Relaxed structures: HfSSe on ZrSe2

In the stack, the two sheets are strained by up to about 3% to share a cell.

The stack (Hf7S7Se21Zr7), relaxed in r2SCAN+rVV10:
42
Lattice="9.9036 0 0 -4.9518 8.5768 0 0 0 23.5343" pbc="T T F"
Se 4.245 0.817 6.976
Se 0.707 2.042 6.976
Se 7.074 3.267 6.976
Se 3.537 4.492 6.976
Se 0.001 5.718 6.976
Se -3.537 6.943 6.976
Se 2.83 8.169 6.976
Zr 0 0 8.566
Zr 6.367 1.226 8.566
Zr 2.83 2.45 8.567
Zr -0.705 3.675 8.568
Zr 5.658 4.901 8.566
Zr 2.121 6.128 8.568
Zr -1.416 7.35 8.568
Se 2.12 0.413 10.148
Se 4.247 6.531 10.147
Se 8.485 1.631 10.155
Se 4.953 2.859 10.16
Se 1.414 4.084 10.161
Se -2.118 5.311 10.156
Se 0.707 7.759 10.16
Se 5.97 0.988 13.561
Se -0.394 2.214 13.566
Se 3.14 3.437 13.561
Se 6.673 4.661 13.565
Se 0.31 5.887 13.559
Se 3.844 7.117 13.573
Se -2.518 8.334 13.574
Hf 0.31 0.17 15.149
Hf 3.848 1.396 15.149
Hf 7.384 2.62 15.149
Hf 4.555 5.071 15.149
Hf 1.724 7.522 15.15
Hf 1.018 3.846 15.151
Hf -1.812 6.295 15.15
S 8.092 0.579 16.51
S 1.724 1.804 16.51
S 5.262 3.03 16.51
S -1.105 4.253 16.509
S 2.431 5.479 16.509
S 5.968 6.705 16.509
S -0.397 7.929 16.51
